Relaxed structures: Fm-3m KF(100) on P42/nmc HfO2(001)

5 cells of KF(100) on 5 of HfO2(001), with [03-1] along [120]; the film is strained by −4.5% and −4.5% in the plane and +1.7% along its normal. The learned potential PET-MAD placed the film on the substrate, for up to three pairs of terminations. DFT then relaxed up to 6 Å on each side of the interface, with the rest of the substrate held and the rest of the film rigid, and the same atoms of each slab alone.

The interface (35 F, 35 Hf, 35 K and 70 O atoms), relaxed in r2SCAN+rVV10:
175
Lattice="3.5642 7.1284 0 -7.1284 3.5642 0 0 0 50.4" pbc="T T F"
O -5.373 3.572 6.947
O -1.809 3.572 6.947
O 1.755 3.572 6.947
O -1.809 7.136 6.947
O 1.755 7.136 6.947
Hf -1.805 1.789 7.891
Hf -5.369 5.354 7.891
Hf -1.805 5.354 7.891
Hf 1.76 5.354 7.891
Hf -1.805 8.918 7.891
O -0.022 1.791 8.825
O -3.586 5.355 8.825
O -0.022 5.355 8.825
O -3.586 8.92 8.825
O -0.022 8.92 8.825
O -5.367 3.571 9.556
O -1.803 3.571 9.556
O 1.761 3.571 9.556
O -1.803 7.135 9.556
O 1.761 7.135 9.556
Hf -3.588 3.565 10.53
Hf -0.024 3.565 10.53
Hf -3.588 7.129 10.53
Hf -0.024 7.129 10.53
Hf 3.541 7.129 10.53
O -0.004 1.783 11.528
O -3.569 5.347 11.528
O -0.004 5.347 11.528
O -3.569 8.911 11.528
O -0.004 8.911 11.528
O -5.345 3.564 12.126
O -1.78 3.564 12.126
O -5.345 7.129 12.126
O -1.78 7.129 12.126
O 1.784 7.129 12.126
Hf -1.782 1.782 13.139
Hf -5.346 5.346 13.139
Hf -1.782 5.346 13.139
Hf 1.782 5.346 13.139
Hf -1.782 8.911 13.139
O -3.564 1.782 14.178
O 0 1.782 14.178
O -3.564 5.346 14.178
O 0 5.346 14.178
O -3.564 8.911 14.178
O -5.346 3.564 14.677
O -1.782 3.564 14.677
O 1.782 3.564 14.677
O -1.782 7.128 14.677
O 1.782 7.128 14.677
Hf 0 0 15.716
Hf -3.564 3.564 15.716
Hf 0 3.564 15.716
Hf -3.564 7.128 15.716
Hf 0 7.128 15.716
O -3.564 1.782 16.754
O 0 1.782 16.754
O -3.564 5.346 16.754
O 0 5.346 16.754
O -3.564 8.911 16.754
O -5.346 3.564 17.253
O -1.782 3.564 17.253
O 1.782 3.564 17.253
O -1.782 7.128 17.253
O 1.782 7.128 17.253
Hf -1.782 1.782 18.292
Hf -5.346 5.346 18.292
Hf -1.782 5.346 18.292
Hf 1.782 5.346 18.292
Hf -1.782 8.911 18.292
O -3.562 1.805 19.313
O -0.005 1.762 19.299
O -3.559 5.364 19.296
O -0.004 5.365 19.309
O -3.566 8.909 19.303
O -5.343 3.581 19.853
O 1.77 3.563 19.858
O 1.796 7.143 19.886
O -1.765 3.605 19.96
O -1.757 7.132 19.963
Hf 0.01 0.028 20.895
Hf -3.599 3.603 20.869
Hf 0.025 3.668 20.931
Hf -3.601 7.103 20.869
Hf 0.039 7.137 20.917
O -3.555 5.347 21.834
O 0.365 5.406 21.837
O -3.365 8.877 21.848
O -3.39 1.824 21.897
O 0.079 1.855 21.855
O -5.257 3.562 22.503
O -5.171 7.143 22.551
O 2.047 7.177 22.577
O -1.527 3.746 22.837
O -1.508 7.032 22.82
Hf -5.274 5.349 23.441
Hf -1.624 1.846 23.493
Hf 2.081 5.369 23.459
Hf -1.555 8.929 23.488
Hf -1.584 5.407 23.988
O 0.1 1.732 24.495
O -3.381 1.861 24.518
O -3.626 5.328 24.479
O 0.434 5.322 24.507
O -3.272 8.962 24.492
F -1.622 5.659 26.025
K 0.068 0.247 27.036
K -2.103 3.041 27.172
K 0.814 5.241 27.24
K -4.25 5.969 27.152
K -1.352 8.161 27.175
F -4.562 3.493 27.393
F 1.13 7.718 27.42
F 0.388 2.779 27.464
F -3.841 8.418 27.495
F -2.075 3.158 29.894
F -4.172 5.943 29.936
F -1.364 8.056 29.907
F 0.062 0.256 30.047
K 0.441 2.735 29.991
K -4.598 3.445 29.967
F 0.728 5.263 29.976
K 1.158 7.768 29.982
K -3.881 8.468 30.009
K -1.724 5.607 30.114
K 0.06 0.259 32.68
F 0.417 2.754 32.68
K -2.078 3.111 32.68
F -4.573 3.467 32.68
K 0.773 5.249 32.68
F -1.722 5.606 32.68
K -4.217 5.962 32.68
F 1.13 7.744 32.68
K -1.365 8.101 32.68
F -3.86 8.457 32.68
F 0.06 0.259 35.363
K 0.417 2.754 35.363
F -2.078 3.111 35.363
K -4.573 3.467 35.363
F 0.773 5.249 35.363
K -1.722 5.606 35.363
F -4.217 5.962 35.363
K 1.13 7.744 35.363
F -1.365 8.101 35.363
K -3.86 8.457 35.363
K 0.06 0.259 38.046
F 0.417 2.754 38.046
K -2.078 3.111 38.046
F -4.573 3.467 38.046
K 0.773 5.249 38.046
F -1.722 5.606 38.046
K -4.217 5.962 38.046
F 1.13 7.744 38.046
K -1.365 8.101 38.046
F -3.86 8.457 38.046
F 0.068 0.267 40.738
K 0.425 2.761 40.734
F -2.07 3.119 40.738
K -4.565 3.474 40.734
F 0.781 5.257 40.738
K -1.714 5.613 40.734
F -4.209 5.97 40.738
K 1.138 7.751 40.734
F -1.357 8.108 40.738
K -3.852 8.464 40.734
K 0.06 0.259 43.425
F 0.416 2.754 43.403
K -2.079 3.111 43.425
F -4.574 3.467 43.403
K 0.773 5.249 43.425
F -1.723 5.606 43.403
K -4.217 5.962 43.425
F 1.128 7.744 43.403
K -1.366 8.101 43.425
F -3.862 8.457 43.403

The strained slab of Fm-3m KF(100) alone (35 F and 35 K atoms), relaxed in r2SCAN+rVV10:
70
Lattice="3.5642 7.1284 0 -7.1284 3.5642 0 0 0 30.24" pbc="T T F"
K 0.047 0.275 7.046
F 0.405 2.768 7.086
K -2.086 3.124 7.065
F -4.583 3.485 7.083
K 0.765 5.262 7.061
F -1.731 5.62 7.09
K -4.226 5.977 7.07
F 1.12 7.755 7.075
K -1.373 8.116 7.059
F -3.869 8.471 7.083
F 0.048 0.269 9.752
K 0.407 2.763 9.764
F -2.091 3.12 9.757
K -4.586 3.476 9.761
F 0.764 5.259 9.759
K -1.728 5.614 9.771
F -4.226 5.972 9.761
K 1.122 7.756 9.761
F -1.374 8.111 9.757
K -3.867 8.467 9.762
K 0.053 0.263 12.45
F 0.409 2.758 12.45
K -2.086 3.115 12.45
F -4.581 3.471 12.45
K 0.765 5.253 12.45
F -1.729 5.609 12.45
K -4.224 5.966 12.45
F 1.122 7.748 12.45
K -1.373 8.104 12.45
F -3.868 8.461 12.45
F 0.053 0.263 15.132
K 0.409 2.758 15.132
F -2.086 3.115 15.132
K -4.581 3.471 15.132
F 0.765 5.253 15.132
K -1.729 5.609 15.132
F -4.224 5.966 15.132
K 1.122 7.748 15.132
F -1.373 8.104 15.132
K -3.868 8.461 15.132
K 0.053 0.263 17.815
F 0.409 2.758 17.815
K -2.086 3.115 17.815
F -4.581 3.471 17.815
K 0.765 5.253 17.815
F -1.729 5.609 17.815
K -4.224 5.966 17.815
F 1.122 7.748 17.815
K -1.373 8.104 17.815
F -3.868 8.461 17.815
F 0.061 0.271 20.507
K 0.417 2.765 20.503
F -2.078 3.122 20.507
K -4.573 3.478 20.503
F 0.773 5.261 20.507
K -1.721 5.617 20.503
F -4.216 5.974 20.507
K 1.13 7.755 20.503
F -1.365 8.112 20.507
K -3.86 8.468 20.503
K 0.052 0.263 23.194
F 0.408 2.758 23.173
K -2.087 3.115 23.194
F -4.582 3.471 23.173
K 0.765 5.253 23.194
F -1.731 5.609 23.173
K -4.225 5.966 23.194
F 1.121 7.748 23.173
K -1.374 8.104 23.194
F -3.869 8.461 23.173
